Relaxed structures from a DFT study of these cases:
- an O vacancy with added H near the interface of amorphous SiO2 on amorphous InGaZnO4 (model 2)
- an O vacancy near the interface of amorphous SiO2 on amorphous InGaZnO4 (model 2)

They can include metastable forms and reference structures, such as a clean host or a free molecule. Learned potentials proposed many of the starting structures, and made any amorphous part.

A periodic cell (Ga20HIn20O149Si35Zn20, charge +1), relaxed in r2SCAN:
245
Lattice="11 0 0 0 11 0 0 0 26.7144" pbc="T T T"
O 6.87 1.293 0.123
In 8.32 5.507 0.084
O 3.556 9.052 0.134
In 10.97 9.05 0.057
Zn 8.937 1.146 0.264
O 7.199 3.761 0.587
Zn 5.743 10.88 0.644
Zn 10.637 3.486 0.661
O 6.742 6.755 0.728
O 6.776 9.322 0.958
Ga 2.535 10.513 1.072
O 9.719 10.58 1.077
Zn 2.663 7.549 1.216
O 9.8 7.888 1.363
O 4.237 0.032 1.748
Zn 2.397 2.567 1.669
O 3.942 6.206 1.67
O 9.428 2.37 1.837
O 1.455 9.175 1.793
O 1.035 4.046 1.974
O 9.204 5.282 2.031
O 1.688 0.858 2.141
Zn 10.741 6.526 2.267
In 8.539 9.213 2.313
Zn 10.654 0.789 2.365
In 5.715 6.589 2.554
In 7.571 2.956 2.795
O 1.494 6.831 2.921
O 3.529 3.279 3.011
H 6.542 0.302 3.106
In 2.82 5.216 3.171
O 7.432 7.619 3.418
Ga 4.482 10.271 3.428
O 6.753 5.045 3.634
Ga 1.627 8.594 3.601
O 6.364 10.493 3.628
In 10.988 3.68 3.715
Ga 8.525 5.788 3.727
O 3.555 8.726 3.651
O 8.952 10.692 3.751
Zn 4.996 2.43 3.901
O 0.228 1.704 4.147
Zn 2.024 0.946 4.246
O 9.07 3.927 4.387
O 4.429 6.206 4.418
O 10.04 6.592 4.413
O 3.982 0.674 4.497
O 1.049 10.074 4.598
O 1.542 4.63 5.043
Ga 7.644 0.05 5.116
Zn 10.35 0.231 5.097
Zn 6.874 8.261 5.15
Ga 5.746 5.08 5.308
Ga 3.717 7.698 5.41
O 1.779 7.78 5.496
O 4.629 3.56 5.593
O 5.102 8.987 5.807
O 8.841 1.225 5.95
Ga 2.788 3.607 6.072
In 0.242 6.324 6.111
O 8.102 9.436 6.063
O 2.367 1.798 6.235
O 6.56 6.628 6.215
O 6.34 0.832 6.371
In 9.092 3.257 6.437
O 7.083 4.181 6.386
Ga 1.158 9.471 6.436
In 4.389 0.043 6.51
O 0.094 10.955 6.934
O 3.925 6.76 7.031
O 9.564 5.296 7.142
O 2.793 9.82 7.21
Zn 6.147 2.705 7.26
Ga 0.938 1.496 7.427
Ga 7.741 5.741 7.353
O 10.853 8.334 7.384
O 10.934 3.029 7.454
Zn 5.519 7.763 7.52
Ga 9.036 8.855 7.548
Zn 8.033 0.62 7.708
O 2.839 4.142 7.829
O 8.049 2.462 8.232
O 1.063 6.122 8.184
Ga 2.961 5.969 8.347
O 8.2 7.405 8.308
O 4.411 0.66 8.558
Zn 0.031 4.515 8.713
Zn 3.353 2.556 8.844
O 8.449 10.119 8.793
O 5.402 3.081 8.993
O 5.438 8.846 9.01
O 1.708 1.446 9.097
O 7.192 5.265 9.098
Ga 0.66 7.854 9.21
In 3.518 9.758 9.177
O 2.572 7.782 9.548
O 4.171 5.787 9.784
Ga 8.718 6.228 9.814
Ga 8.62 2.792 9.928
Ga 5.643 4.657 9.928
O 0.54 9.623 10.006
Zn 9.855 10.58 10.104
O 9.963 1.535 10.15
O 9.509 4.456 10.198
O 10.311 7.152 10.223
In 5.245 1.362 10.434
In 6.977 8.944 10.367
Ga 0.704 2.009 10.509
O 3.692 2.695 10.829
O 1.041 3.84 10.8
O 7.35 2.188 11.143
Ga 3.693 7.106 11.119
O 3.504 10.637 11.061
O 7.878 7.144 11.187
O 6.092 10.665 11.311
O 8.706 9.76 11.54
Ga 2.729 3.949 11.655
In 1.578 10.141 11.742
O 5.89 4.764 11.756
O 5.318 7.906 11.825
Zn 10.596 4.699 11.94
O 0.911 1.126 12.093
O 2.99 5.714 12.23
In 9.657 7.974 12.268
O 2.727 8.297 12.278
In 7.604 0.423 12.484
Zn 6.895 3.418 12.707
O 10.798 6.339 12.84
In 6.689 6.428 12.782
In 4.39 9.669 12.774
Zn 1.485 7.073 13.18
O 0.314 9.093 13.286
O 2.576 3.441 13.417
O 6.163 1.86 13.504
O 8.073 4.761 13.533
O 10.336 3.49 13.601
O 9.013 0.75 13.842
O 8.163 7.599 13.834
O 2.451 10.512 13.796
In 0.941 2.12 13.894
O 5.637 10.49 14.181
In 3.466 5.083 14.272
O 5.272 6.245 14.4
Si 1.146 9.875 14.484
Si 9.167 4.117 14.577
Si 5.611 1.001 14.776
O 0.179 0.088 15
Si 9.535 0.006 15.146
O 2.177 6.519 15.073
O 4.146 1.52 15.241
O 8.964 9.521 15.323
O 8.291 3.038 15.416
Si 8.173 8.126 15.367
O 4.031 8.254 15.621
O 1.638 2.486 15.732
Si 5.299 7.246 15.714
O 1.44 8.926 15.748
O 9.846 5.03 15.751
O 6.607 8.15 15.811
O 6.603 1.161 16.059
Si 3.16 2.408 16.148
Si 2.525 7.778 16.058
O 3.882 3.978 16.152
O 9.198 0.811 16.495
Si 7.99 1.878 16.498
O 8.894 7.263 16.505
O 5.084 6.219 16.947
Si 9.395 5.849 17.083
Si 4.646 4.742 17.431
O 2.543 7.514 17.634
O 3.166 1.936 17.677
O 5.912 3.89 17.866
O 8.21 5.098 17.891
O 7.99 2.451 18.003
O 10.556 6.15 18.165
O 0.75 0.756 18.41
Si 7.398 3.854 18.519
O 3.62 4.825 18.647
Si 2.018 1.747 18.796
Si 2.568 7.902 19.208
O 1.393 3.163 19.259
O 9.87 9.743 19.254
O 2.978 9.439 19.472
Si 10.847 0.029 19.561
Si 10.85 6.521 19.725
O 1.124 7.505 19.788
O 2.888 1.059 19.981
O 3.643 7.025 20.016
O 7.374 3.881 20.127
Si 3.784 5.433 20.152
O 9.901 1.108 20.34
O 9.682 7.397 20.446
O 0.114 5.118 20.512
Si 2.543 10.585 20.543
Si 9.286 8.961 20.6
O 0.945 10.499 20.643
Si 1.25 3.964 20.659
O 5.243 5.212 20.729
O 7.691 9.014 20.95
O 2.643 4.715 21.033
Si 6.492 4.442 21.37
Si 9.37 0.567 21.784
O 0.979 2.831 21.782
O 9.802 9.955 21.836
O 7.75 0.505 21.895
O 3.162 10.449 22.003
O 7.334 5.48 22.244
Si 7.227 9.973 22.205
O 5.888 3.233 22.255
O 5.633 9.847 22.272
O 10.004 1.507 22.93
Si 4.403 10.579 23.002
Si 0.436 2.233 23.171
O 4.864 1.079 23.361
O 9.595 4.929 23.408
O 8.843 7.362 23.395
Si 8.252 5.848 23.52
Si 5.296 2.606 23.599
O 7.799 9.67 23.703
O 1.327 1.168 24.032
O 3.933 3.338 24.161
O 0.472 3.443 24.23
O 0.908 5.983 24.289
Si 8.861 8.642 24.388
O 3.959 9.881 24.384
Si 10.761 4.851 24.498
O 6.425 2.765 24.765
O 3.197 7.328 24.803
O 10.277 9.217 24.844
O 7.516 5.587 24.909
Si 2.031 6.354 25.391
Si 4.023 8.609 25.365
O 5.593 8.224 25.488
Si 1.147 1.251 25.653
Si 3.424 3.493 25.684
O 8.188 8.145 25.807
O 2.737 4.938 25.902
O 10.215 4.849 26.044
O 10.736 1.801 26.239
O 2.333 2.342 26.23
O 1.491 10.789 26.262
Si 6.298 2.791 26.382
O 1.291 7.138 26.598
Si 6.776 8.113 26.558
O 4.697 3.109 26.663

A periodic cell (Ga20HIn20O149Si35Zn20, charge +3), relaxed in r2SCAN:
245
Lattice="11 0 0 0 11 0 0 0 26.7144" pbc="T T T"
O 4.808 3.009 0.046
O 1.386 6.999 0.06
In 0.035 9.083 0.134
Zn 9.069 1.148 0.232
O 7.03 1.318 0.349
O 3.659 9.062 0.277
O 7.364 3.804 0.357
Zn 10.998 3.447 0.521
O 6.735 6.713 0.697
O 6.996 9.303 0.989
Zn 5.972 10.869 0.959
Ga 2.595 10.478 1.108
O 9.83 10.613 1.117
Zn 2.822 7.602 1.409
O 9.951 7.865 1.504
Zn 0.175 6.293 1.59
Zn 3.363 2.108 1.719
O 9.656 2.454 1.733
O 4.002 6.109 1.68
O 4.314 0.173 1.792
O 1.437 9.225 1.843
O 9.133 5.408 1.89
O 0.998 4.347 1.978
O 1.856 0.954 2.104
Zn 10.871 0.857 2.215
In 8.114 3.599 2.384
In 8.665 9.241 2.382
In 5.801 6.387 2.559
H 5.464 3.876 2.898
O 1.56 6.824 2.93
O 3.93 3.294 3.067
O 6.328 4.344 3.113
In 2.851 5.158 3.166
O 7.472 7.368 3.472
Ga 4.504 10.239 3.492
Ga 9 6.26 3.574
O 3.436 8.754 3.618
In 0.08 3.713 3.716
Ga 1.425 8.536 3.663
O 8.778 10.788 3.714
O 6.282 10.112 3.814
O 0.167 1.721 4.038
Zn 1.871 0.848 4.272
O 9.145 4.329 4.261
O 4.481 6.265 4.388
O 3.74 0.552 4.523
O 10.216 7.195 4.483
Zn 4.654 2.345 4.643
O 0.827 10.072 4.621
Ga 7.4 0.16 5.029
Zn 10.145 0.328 4.976
O 1.465 4.707 5.032
Zn 6.734 8.442 5.039
Ga 3.633 7.749 5.336
O 1.769 7.864 5.577
O 5.938 1.275 5.845
O 8.634 1.453 5.756
O 4.247 3.788 5.863
Ga 5.258 5.35 5.876
O 4.853 9.036 5.979
O 7.909 9.607 6.094
O 2.219 1.87 6.209
In 0.146 6.485 6.181
In 8.975 3.476 6.344
Ga 2.442 3.714 6.29
O 6.479 6.858 6.25
O 6.843 4.347 6.376
In 4.243 0.052 6.549
Ga 0.966 9.568 6.465
O 10.803 0.134 6.897
O 9.408 5.457 6.946
O 3.967 6.521 6.931
Zn 6.251 2.672 7.309
O 10.883 3.151 7.338
Ga 7.648 5.901 7.332
O 2.512 10.054 7.313
Ga 0.84 1.559 7.432
O 10.722 8.446 7.389
Ga 8.863 8.941 7.543
Zn 5.434 7.889 7.555
Zn 8.883 0.777 7.664
O 8.101 2.503 8.14
O 2.517 4.184 8.077
O 0.969 6.204 8.147
Ga 2.898 6.075 8.4
O 8.106 7.497 8.38
O 4.426 0.666 8.539
Zn 0.317 4.424 8.815
O 8.491 10.26 8.764
Zn 3.353 2.564 8.876
O 5.374 3.112 8.964
O 1.67 1.481 9.057
O 7.21 5.258 9.06
O 5.293 8.826 9.113
Ga 0.59 7.909 9.205
In 3.396 9.817 9.212
O 2.525 7.769 9.446
O 4.21 5.85 9.748
Ga 8.718 6.211 9.821
Ga 8.609 2.816 9.889
Ga 5.659 4.683 9.915
O 9.961 1.524 9.979
O 0.541 9.664 9.994
O 9.525 4.45 10.177
O 10.27 7.19 10.223
Zn 9.801 10.536 10.188
In 5.288 1.378 10.427
In 6.892 8.872 10.43
Ga 0.675 1.965 10.511
O 3.691 2.662 10.833
O 1.03 3.81 10.766
O 7.352 2.163 11.095
Ga 3.738 7.081 11.143
O 3.44 10.668 11.082
O 7.849 7.082 11.207
O 6.043 10.649 11.301
O 8.641 9.706 11.555
Ga 2.723 3.915 11.66
O 5.891 4.74 11.733
In 1.534 10.121 11.776
Zn 10.557 4.656 11.949
O 5.328 7.897 11.879
O 0.821 1.098 12.095
O 3.012 5.677 12.214
O 2.711 8.269 12.207
In 9.62 7.927 12.298
In 7.523 0.358 12.536
Zn 6.911 3.392 12.679
O 10.8 6.305 12.806
In 6.681 6.374 12.826
In 4.351 9.671 12.78
Zn 1.481 7.046 13.158
O 0.309 9.039 13.293
O 2.514 3.417 13.408
O 6.134 1.865 13.485
O 8.071 4.731 13.518
O 10.322 3.471 13.596
O 9.007 0.712 13.803
O 2.439 10.458 13.8
In 0.897 2.089 13.915
O 8.154 7.542 13.854
O 5.652 10.499 14.141
In 3.425 5.036 14.295
O 5.24 6.192 14.41
Si 1.13 9.829 14.501
Si 9.159 4.1 14.582
Si 5.595 1.006 14.769
O 0.162 0.055 14.973
O 2.145 6.502 15.042
Si 9.516 10.968 15.118
O 4.127 1.505 15.236
O 8.941 9.486 15.288
O 8.294 3.005 15.4
Si 8.15 8.092 15.381
O 4.002 8.221 15.606
O 1.615 2.436 15.743
O 9.83 5.027 15.744
Si 5.269 7.21 15.717
O 6.578 8.115 15.798
O 1.416 8.896 15.77
O 6.598 1.142 16.037
Si 2.501 7.739 16.057
Si 3.133 2.364 16.169
O 3.818 3.951 16.176
O 9.191 0.768 16.466
Si 7.993 1.842 16.48
O 8.87 7.249 16.53
O 5.037 6.194 16.955
Si 9.392 5.835 17.093
Si 4.651 4.697 17.425
O 2.523 7.44 17.624
O 3.154 1.864 17.688
O 5.954 3.837 17.709
O 8.226 5.064 17.904
O 8.018 2.404 17.984
O 10.554 6.147 18.171
O 0.736 0.729 18.471
Si 7.393 3.803 18.459
O 3.731 4.723 18.722
Si 2.028 1.697 18.833
Si 2.578 7.847 19.195
O 1.433 3.13 19.282
O 9.854 9.729 19.334
O 2.969 9.392 19.44
Si 10.85 0 19.632
Si 10.856 6.493 19.734
O 1.149 7.45 19.808
O 2.9 1 20.016
O 3.682 6.986 19.984
O 7.27 3.793 20.055
Si 3.819 5.403 20.199
O 9.922 1.075 20.444
O 0.104 5.077 20.506
O 9.707 7.369 20.489
Si 2.559 10.511 20.546
Si 1.261 3.949 20.664
Si 9.306 8.928 20.678
O 0.962 10.443 20.688
O 5.234 5.205 20.896
O 2.636 4.721 21.056
O 7.719 8.973 21.072
Si 6.542 4.411 21.352
O 0.991 2.826 21.806
Si 9.411 0.525 21.888
O 9.837 9.911 21.93
O 3.208 10.303 21.991
O 7.792 0.461 22.053
O 7.553 5.441 22.054
O 6.052 3.222 22.336
Si 7.272 9.924 22.332
O 5.684 9.783 22.449
O 10.067 1.47 23.03
Si 4.392 10.527 23.035
Si 0.504 2.209 23.196
O 4.783 1.073 23.28
O 9.779 4.933 23.364
Si 8.394 5.801 23.369
O 8.974 7.326 23.378
Si 5.372 2.528 23.591
O 7.863 9.596 23.832
O 1.434 1.134 24.015
O 4.102 3.362 24.226
O 0.589 3.416 24.281
O 1.08 5.974 24.367
Si 8.951 8.556 24.42
Si 10.912 4.854 24.48
O 3.916 9.894 24.457
O 7.555 5.471 24.688
O 6.48 2.483 24.797
O 10.343 9.136 24.938
O 3.309 7.314 25.016
Si 2.166 6.286 25.523
O 5.685 8.37 25.549
Si 4.092 8.66 25.467
Si 1.306 1.181 25.632
Si 3.54 3.426 25.723
O 8.273 7.93 25.828
O 2.835 4.848 26
O 10.329 4.885 26.035
O 10.9 1.749 26.243
O 2.507 2.226 26.217
O 1.589 10.716 26.265
Si 6.415 2.699 26.383
In 8.371 5.625 26.535
Si 6.854 8.105 26.598

A periodic cell (Ga20HIn20O149Si35Zn20, charge +1), relaxed in r2SCAN:
245
Lattice="11 0 0 0 11 0 0 0 26.7144" pbc="T T T"
In 0.038 9.021 0.042
In 8.691 5.992 0.1
Zn 9.026 1.034 0.178
O 6.932 1.417 0.186
O 3.51 9.046 0.164
Zn 10.715 3.446 0.665
O 6.907 3.923 0.759
O 6.809 6.806 0.812
Zn 5.89 0.017 0.91
O 6.863 9.401 0.939
O 9.762 10.47 1.044
Ga 2.56 10.547 1.115
Zn 2.691 7.577 1.246
O 9.782 7.663 1.199
O 3.789 6.041 1.516
O 9.462 2.279 1.699
In 5.62 5.367 1.738
O 4.269 0.017 1.811
Zn 2.451 2.628 1.761
O 1.403 9.241 1.809
O 9.156 5.136 2.005
O 1.704 0.923 2.147
O 1.038 4.068 2.07
Zn 10.852 6.43 2.232
In 8.57 9.167 2.325
Zn 10.623 0.747 2.435
In 7.889 3.185 2.663
O 3.87 3.465 2.747
O 1.57 6.91 2.878
In 2.824 5.259 3.242
H 6.475 2.118 3.335
O 6.727 4.985 3.508
Ga 4.632 10.207 3.482
O 7.95 7.604 3.603
Ga 1.643 8.658 3.616
Ga 8.546 5.856 3.678
O 3.523 8.762 3.679
O 6.453 10.16 3.707
O 9.071 10.751 3.653
In 0.022 3.832 3.901
Zn 4.839 2.355 3.993
O 0.238 1.795 4.167
Zn 1.988 0.908 4.27
O 10.352 6.083 4.273
O 8.991 3.857 4.363
O 4.33 6.164 4.444
O 3.957 0.638 4.479
O 1.011 10.114 4.615
Ga 7.59 0.054 4.923
Zn 6.803 8.376 4.973
Zn 10.305 0.33 5.129
O 1.672 4.627 5.076
Ga 5.722 5.146 5.205
Ga 3.695 7.677 5.394
O 1.738 7.811 5.502
O 4.629 3.552 5.578
O 8.716 1.262 5.833
O 5.022 8.994 5.859
O 8.067 9.52 6.036
O 6.556 6.698 6.093
Ga 2.83 3.61 6.151
In 0.264 6.351 6.161
O 6.248 0.897 6.298
O 2.377 1.801 6.261
O 7.027 4.238 6.337
In 9.011 3.263 6.439
In 4.347 0.035 6.524
Ga 1.11 9.507 6.452
O 0.037 0.002 6.94
O 9.518 5.337 7.058
O 3.902 6.78 7.054
Zn 6.072 2.755 7.201
Ga 7.696 5.807 7.276
O 2.715 9.878 7.258
Ga 0.915 1.528 7.43
O 10.905 3.068 7.398
O 10.806 8.354 7.368
Zn 5.526 7.799 7.46
Ga 8.975 8.902 7.505
Zn 7.866 0.58 7.569
O 2.826 4.155 7.89
O 8.002 2.43 8.188
O 1.037 6.124 8.193
O 8.163 7.437 8.268
Ga 2.95 6.004 8.376
O 4.408 0.653 8.582
Zn 0.018 4.506 8.719
O 8.382 10.158 8.765
Zn 3.339 2.547 8.882
O 5.383 3.103 8.973
O 7.165 5.289 9.031
O 5.411 8.815 9.011
O 1.674 1.478 9.1
Ga 0.624 7.869 9.213
In 3.514 9.747 9.189
O 2.532 7.777 9.561
O 4.15 5.798 9.814
Ga 8.675 6.237 9.77
Ga 8.591 2.778 9.875
Ga 5.636 4.683 9.9
O 0.487 9.624 10.011
Zn 9.809 10.602 10.049
O 9.947 1.549 10.13
O 9.479 4.452 10.155
O 10.273 7.141 10.2
In 6.96 8.963 10.343
In 5.27 1.387 10.419
Ga 0.677 2.016 10.525
O 1.024 3.846 10.807
O 3.694 2.689 10.853
O 7.338 2.183 11.119
Ga 3.673 7.111 11.145
O 3.463 10.623 11.069
O 7.849 7.151 11.16
O 6.064 10.67 11.311
O 8.688 9.77 11.517
Ga 2.72 3.949 11.662
O 5.913 4.774 11.726
In 1.542 10.136 11.743
O 5.292 7.916 11.847
Zn 10.563 4.703 11.922
O 0.881 1.125 12.102
O 2.975 5.711 12.249
In 9.634 7.979 12.237
O 2.695 8.294 12.295
In 7.587 0.416 12.48
Zn 6.904 3.427 12.684
O 10.772 6.345 12.821
In 6.672 6.44 12.771
In 4.365 9.684 12.779
Zn 1.454 7.073 13.195
O 0.287 9.095 13.296
O 2.56 3.44 13.426
O 6.174 1.879 13.501
O 8.068 4.769 13.537
O 10.326 3.494 13.6
O 8.987 0.751 13.847
O 8.15 7.611 13.819
O 2.428 10.518 13.803
In 0.93 2.121 13.904
O 5.632 10.51 14.175
In 3.442 5.085 14.286
O 5.258 6.237 14.4
Si 1.124 9.878 14.489
Si 9.164 4.125 14.579
Si 5.612 1.022 14.768
O 0.159 0.094 15.007
O 2.155 6.52 15.095
Si 9.514 0.01 15.151
O 4.142 1.541 15.22
O 8.95 9.523 15.331
O 8.294 3.054 15.436
Si 8.158 8.128 15.354
O 4.015 8.256 15.612
O 1.636 2.492 15.743
O 9.854 5.04 15.747
Si 5.285 7.249 15.705
O 6.592 8.154 15.796
O 1.424 8.931 15.755
O 6.588 1.188 16.065
Si 3.161 2.413 16.145
Si 2.512 7.787 16.067
O 3.881 3.984 16.169
O 9.179 0.813 16.503
Si 7.981 1.892 16.51
O 8.87 7.258 16.496
O 5.07 6.233 16.95
Si 9.406 5.86 17.078
Si 4.654 4.752 17.438
O 2.55 7.542 17.649
O 3.184 1.914 17.668
O 5.936 3.92 17.87
O 8.249 5.1 17.918
O 7.986 2.457 18.022
O 10.575 6.188 18.149
O 0.768 0.747 18.421
Si 7.414 3.869 18.537
O 3.651 4.819 18.674
Si 2.038 1.741 18.789
O 1.417 3.164 19.234
Si 2.584 7.906 19.228
O 9.906 9.732 19.266
O 2.991 9.439 19.519
Si 10.867 0.028 19.576
Si 10.863 6.521 19.717
O 1.144 7.495 19.811
O 2.91 1.067 19.982
O 3.666 7.024 20.025
O 7.38 3.917 20.15
Si 3.796 5.431 20.177
O 9.901 1.096 20.344
O 0.111 5.102 20.484
O 9.695 7.388 20.453
Si 1.255 3.956 20.637
Si 9.304 8.954 20.604
Si 2.562 10.604 20.57
O 0.963 10.524 20.675
O 5.237 5.207 20.806
O 7.706 9.009 20.945
O 2.634 4.719 21.037
Si 6.492 4.42 21.412
O 0.982 2.805 21.744
Si 9.382 0.558 21.793
O 9.812 9.945 21.848
O 7.761 0.494 21.912
O 3.187 10.505 22.033
Si 7.233 9.961 22.2
O 5.906 3.167 22.252
O 5.638 9.833 22.27
O 7.301 5.407 22.378
O 10.021 1.504 22.933
Si 4.431 10.573 23.032
Si 0.468 2.216 23.147
O 4.951 1.042 23.448
O 9.628 4.882 23.42
O 8.838 7.312 23.432
Si 5.321 2.59 23.62
Si 8.283 5.785 23.601
O 7.795 9.64 23.7
O 1.352 1.139 24.001
O 3.927 3.303 24.122
O 0.561 3.443 24.189
O 0.908 6.021 24.252
Si 8.848 8.617 24.39
O 3.973 9.869 24.404
Si 10.824 4.832 24.482
O 6.428 2.841 24.805
O 3.194 7.344 24.802
O 10.262 9.179 24.856
O 7.678 5.536 25.06
Si 2.026 6.369 25.369
Si 4.003 8.617 25.403
Si 1.168 1.224 25.624
Si 3.369 3.479 25.625
O 5.556 8.183 25.563
O 2.707 4.929 25.821
O 8.143 8.125 25.806
O 10.346 4.839 26.054
O 10.741 1.777 26.16
O 2.311 2.339 26.203
O 1.527 10.784 26.268
Si 6.254 2.847 26.416
O 4.643 3.151 26.63
O 1.302 7.139 26.595
Si 6.743 8.151 26.622

A periodic cell (Ga20HIn20O149Si35Zn20, charge +2, net moment 1 μB), relaxed in r2SCAN:
245
Lattice="11 0 0 0 11 0 0 0 26.7144" pbc="T T T"
O 4.794 2.988 0.029
O 1.383 6.991 0.057
In 0.02 9.067 0.12
Zn 9.058 1.13 0.233
O 7.02 1.29 0.294
O 3.641 9.061 0.263
O 7.341 3.786 0.381
Zn 10.976 3.426 0.535
O 6.727 6.716 0.684
O 6.986 9.298 0.993
Zn 5.977 10.874 0.988
Ga 2.577 10.477 1.096
O 9.823 10.588 1.112
Zn 2.803 7.607 1.411
O 9.932 7.825 1.456
Zn 0.163 6.278 1.605
Zn 3.357 2.092 1.75
O 9.649 2.432 1.721
O 3.991 6.13 1.679
O 4.297 0.168 1.785
O 1.425 9.217 1.833
O 9.1 5.362 1.923
O 0.983 4.353 1.976
O 1.835 0.947 2.089
Zn 10.842 0.847 2.23
In 8.077 3.532 2.441
In 8.668 9.205 2.387
In 5.795 6.413 2.556
H 5.451 3.918 2.918
O 1.543 6.827 2.943
O 3.914 3.3 3.073
O 6.304 4.394 3.142
In 2.845 5.164 3.163
O 7.476 7.392 3.465
Ga 4.493 10.246 3.49
Ga 8.974 6.231 3.601
O 3.422 8.765 3.622
In 0.076 3.723 3.728
Ga 1.421 8.543 3.664
O 8.787 10.775 3.708
O 6.273 10.122 3.806
O 0.168 1.724 4.047
Zn 1.868 0.855 4.267
O 9.137 4.327 4.301
O 4.465 6.277 4.396
O 3.736 0.571 4.513
O 10.187 7.195 4.497
Zn 4.699 2.357 4.622
O 0.825 10.075 4.625
Ga 7.398 0.176 5.005
Zn 10.144 0.326 4.979
Zn 6.735 8.457 5.033
O 1.456 4.718 5.068
Ga 3.627 7.756 5.338
O 1.764 7.868 5.588
O 8.635 1.449 5.761
O 5.937 1.278 5.852
O 4.263 3.783 5.871
Ga 5.263 5.356 5.866
O 4.844 9.048 5.979
O 7.904 9.622 6.102
O 2.226 1.862 6.235
In 0.154 6.461 6.169
O 6.491 6.868 6.246
Ga 2.457 3.707 6.29
In 8.983 3.476 6.358
O 6.846 4.358 6.393
In 4.225 0.073 6.541
Ga 0.962 9.56 6.467
O 10.796 0.124 6.911
O 3.978 6.525 6.942
O 9.418 5.457 7.007
Zn 6.245 2.678 7.305
Ga 7.647 5.905 7.339
O 2.505 10.055 7.32
Ga 0.837 1.547 7.445
O 10.874 3.134 7.375
O 10.72 8.44 7.403
Zn 5.436 7.902 7.543
Ga 8.866 8.938 7.535
Zn 8.848 0.757 7.645
O 2.521 4.176 8.084
O 8.095 2.492 8.15
O 0.986 6.211 8.156
Ga 2.91 6.064 8.4
O 8.094 7.512 8.401
O 4.424 0.668 8.544
Zn 0.325 4.43 8.807
O 8.482 10.248 8.777
Zn 3.354 2.555 8.877
O 5.382 3.107 8.978
O 1.669 1.468 9.074
O 7.213 5.262 9.074
O 5.297 8.824 9.115
Ga 0.598 7.9 9.202
In 3.404 9.818 9.206
O 2.543 7.765 9.471
O 4.208 5.834 9.76
Ga 8.727 6.208 9.82
Ga 8.615 2.816 9.888
Ga 5.664 4.68 9.92
O 9.96 1.524 10.018
O 0.554 9.654 10.004
O 9.523 4.449 10.197
O 10.284 7.18 10.232
Zn 9.823 10.537 10.169
In 5.29 1.372 10.423
In 6.93 8.884 10.387
Ga 0.678 1.973 10.52
O 3.691 2.657 10.841
O 1.035 3.817 10.778
O 7.36 2.166 11.104
Ga 3.735 7.096 11.127
O 3.456 10.669 11.082
O 7.864 7.09 11.209
O 6.064 10.644 11.301
O 8.667 9.713 11.553
Ga 2.732 3.924 11.655
O 5.89 4.742 11.746
In 1.55 10.126 11.779
Zn 10.562 4.666 11.948
O 5.333 7.894 11.869
O 0.835 1.101 12.103
O 3.011 5.689 12.214
O 2.721 8.278 12.222
In 9.633 7.93 12.293
In 7.56 0.375 12.506
Zn 6.912 3.394 12.681
O 10.804 6.307 12.826
In 6.685 6.388 12.813
In 4.379 9.672 12.761
Zn 1.488 7.052 13.152
O 0.317 9.046 13.301
O 2.531 3.427 13.41
O 6.157 1.854 13.489
O 8.071 4.733 13.532
O 10.327 3.47 13.601
O 9.009 0.709 13.82
O 2.447 10.47 13.806
In 0.914 2.097 13.912
O 8.161 7.547 13.857
O 5.644 10.488 14.157
In 3.442 5.052 14.281
O 5.255 6.205 14.414
Si 1.141 9.837 14.503
Si 9.163 4.097 14.583
Si 5.606 0.997 14.766
O 0.172 0.059 14.987
O 2.158 6.506 15.046
Si 9.528 10.966 15.129
O 4.142 1.517 15.232
O 8.963 9.48 15.308
O 8.302 3.004 15.411
Si 8.161 8.093 15.382
O 4.014 8.226 15.624
O 1.627 2.447 15.744
O 9.839 5.02 15.75
Si 5.283 7.219 15.721
O 6.59 8.127 15.807
O 1.429 8.902 15.775
O 6.603 1.137 16.043
Si 2.51 7.743 16.058
Si 3.148 2.377 16.161
O 3.837 3.961 16.17
O 9.196 0.765 16.478
Si 7.997 1.838 16.483
O 8.869 7.239 16.534
O 5.062 6.199 16.96
Si 9.399 5.829 17.093
Si 4.66 4.706 17.423
O 2.528 7.438 17.626
O 3.167 1.877 17.681
O 5.954 3.842 17.736
O 8.238 5.056 17.912
O 8.014 2.398 17.99
O 10.563 6.146 18.168
O 0.744 0.734 18.454
Si 7.4 3.799 18.471
O 3.72 4.74 18.707
Si 2.034 1.704 18.819
Si 2.581 7.851 19.194
O 1.435 3.135 19.271
O 9.862 9.728 19.312
O 2.974 9.396 19.433
Si 10.854 0.003 19.611
Si 10.861 6.495 19.731
O 1.15 7.458 19.807
O 2.904 1.006 20.002
O 3.679 6.991 19.991
O 7.293 3.791 20.069
Si 3.821 5.405 20.19
O 9.921 1.078 20.415
O 0.115 5.081 20.503
O 9.707 7.372 20.476
Si 2.562 10.519 20.535
Si 1.267 3.947 20.659
Si 9.307 8.933 20.659
O 0.965 10.449 20.669
O 5.247 5.207 20.863
O 2.646 4.714 21.049
O 7.718 8.98 21.045
Si 6.539 4.404 21.356
O 0.994 2.818 21.79
Si 9.405 0.533 21.86
O 9.837 9.921 21.903
O 7.785 0.465 22.013
O 3.209 10.314 21.979
O 7.532 5.427 22.085
O 6.015 3.211 22.314
Si 7.269 9.929 22.309
O 5.681 9.783 22.423
O 10.054 1.483 22.998
Si 4.392 10.521 23.03
Si 0.496 2.208 23.183
O 4.791 1.062 23.289
O 9.774 4.945 23.366
Si 8.384 5.802 23.393
O 8.944 7.334 23.363
Si 5.358 2.528 23.591
O 7.866 9.613 23.803
O 1.414 1.122 23.994
O 4.079 3.352 24.213
O 0.584 3.417 24.258
O 1.076 5.967 24.369
Si 8.939 8.563 24.411
O 3.905 9.872 24.435
Si 10.904 4.851 24.487
O 7.566 5.478 24.722
O 6.477 2.518 24.782
O 10.341 9.131 24.912
O 3.308 7.3 25.008
Si 2.163 6.276 25.526
O 5.678 8.372 25.54
Si 4.084 8.65 25.463
Si 1.285 1.171 25.617
Si 3.524 3.41 25.718
O 8.26 7.957 25.813
O 2.832 4.837 25.995
O 10.322 4.868 26.035
O 10.878 1.742 26.21
O 2.486 2.214 26.19
O 1.573 10.705 26.245
Si 6.407 2.692 26.378
In 8.367 5.601 26.586
Si 6.848 8.111 26.592
